Relaxed crystal structures

Sr2ThF8 (I4/mmm), relaxed in PBE0:
{"group": "I4/mmm", "cell": {"a": 5.904, "c": 11.225}, "sites": [["Sr", "4d", 0, 0.5, 0.25], ["Th", "2a", 0, 0, 0], ["F", "16m", 0.2222, 0.2222, 0.1257]]}

Na2ThF6 (P321), relaxed in PBE0:
{"group": "P321", "cell": {"a": 6.012, "c": 3.843}, "sites": [["Th", "1a", 0, 0, 0], ["Na", "2d", "1/3", "2/3", 0.5952], ["F", "3e", 0.6245, 0, 0], ["F", "3f", 0.251, 0, 0.5]]}

SrThF6 (P-6m2), relaxed in PBE0:
{"group": "P-6m2", "cell": {"a": 4.149, "c": 7.458}, "sites": [["Th", "1c", "1/3", "2/3", 0], ["Sr", "1f", "2/3", "1/3", 0.5], ["F", "1a", 0, 0, 0], ["F", "1b", 0, 0, 0.5], ["F", "2h", "1/3", "2/3", 0.2942], ["F", "2i", "2/3", "1/3", 0.1536]]}

Be2ThF8 (I-4), relaxed in PBE0:
{"group": "I-4", "cell": {"a": 5.005, "c": 10.981}, "sites": [["Th", "2a", 0, 0, 0], ["Be", "2b", 0, 0, 0.5], ["Be", "2c", 0, 0.5, 0.25], ["F", "8g", 0.2549, 0.3702, -0.0654], ["F", "8g", 0.1013, 0.2674, 0.1674]]}

SrThF6 (P-6), relaxed in PBE0:
{"group": "P-6", "cell": {"a": 6.304, "c": 3.843}, "sites": [["Th", "1a", 0, 0, 0], ["Sr", "1d", "1/3", "2/3", 0.5], ["F", "3j", 0.314, 0.3947, 0], ["F", "3k", 0.2489, 0.0248, 0.5]]}

CaThF6 (P-6), relaxed in PBE0:
{"group": "P-6", "cell": {"a": 6.059, "c": 3.794}, "sites": [["Th", "1a", 0, 0, 0], ["Ca", "1d", "1/3", "2/3", 0.5], ["F", "3j", 0.3319, 0.408, 0], ["F", "3k", 0.256, 0.0156, 0.5]]}

Li2ThF6 (P321), relaxed in PBE0:
{"group": "P321", "cell": {"a": 5.495, "c": 3.916}, "sites": [["Th", "1a", 0, 0, 0], ["Li", "2d", "1/3", "2/3", 0.6851], ["F", "3e", 0.5929, 0, 0], ["F", "3f", 0.2723, 0, 0.5]]}

Ca2ThF8 (I4/mmm), relaxed in PBE0:
{"group": "I4/mmm", "cell": {"a": 5.573, "c": 11.069}, "sites": [["Ca", "4d", 0, 0.5, 0.25], ["Th", "2a", 0, 0, 0], ["F", "16m", 0.2324, 0.2324, 0.1296]]}

BeThF6 (I-4), relaxed in PBE0:
{"group": "I-4", "cell": {"a": 4.638, "c": 11.556}, "sites": [["Th", "2a", 0, 0, 0], ["Be", "2c", 0, 0.5, 0.25], ["F", "4f", 0, 0.5, -0.0332], ["F", "8g", 0.0988, 0.2553, 0.169]]}

K2ThF6 (P-62m), relaxed in PBE0:
{"group": "P-62m", "cell": {"a": 6.624, "c": 3.829}, "sites": [["Th", "1a", 0, 0, 0], ["K", "2d", "1/3", "2/3", 0.5], ["F", "3f", 0.656, 0, 0], ["F", "3g", 0.2275, 0, 0.5]]}

BaThF6 (P-6), relaxed in PBE0:
{"group": "P-6", "cell": {"a": 6.605, "c": 3.906}, "sites": [["Th", "1a", 0, 0, 0], ["Ba", "1d", "1/3", "2/3", 0.5], ["F", "3j", 0.2972, 0.3771, 0], ["F", "3k", 0.2387, 0.0295, 0.5]]}

CaThF6 (P-6m2), relaxed in PBE0:
{"group": "P-6m2", "cell": {"a": 4.098, "c": 7.182}, "sites": [["Ca", "1a", 0, 0, 0], ["Th", "1d", "1/3", "2/3", 0.5], ["F", "1e", "2/3", "1/3", 0], ["F", "1f", "2/3", "1/3", 0.5], ["F", "2g", 0, 0, 0.339], ["F", "2h", "1/3", "2/3", 0.1956]]}

CaThF6 (Fm-3m), relaxed in PBE0:
{"group": "Fm-3m", "cell": {"a": 8.992}, "sites": [["Ca", "4a", 0, 0, 0], ["Th", "4b", 0.5, 0.5, 0.5], ["F", "24e", 0.2518, 0, 0]]}
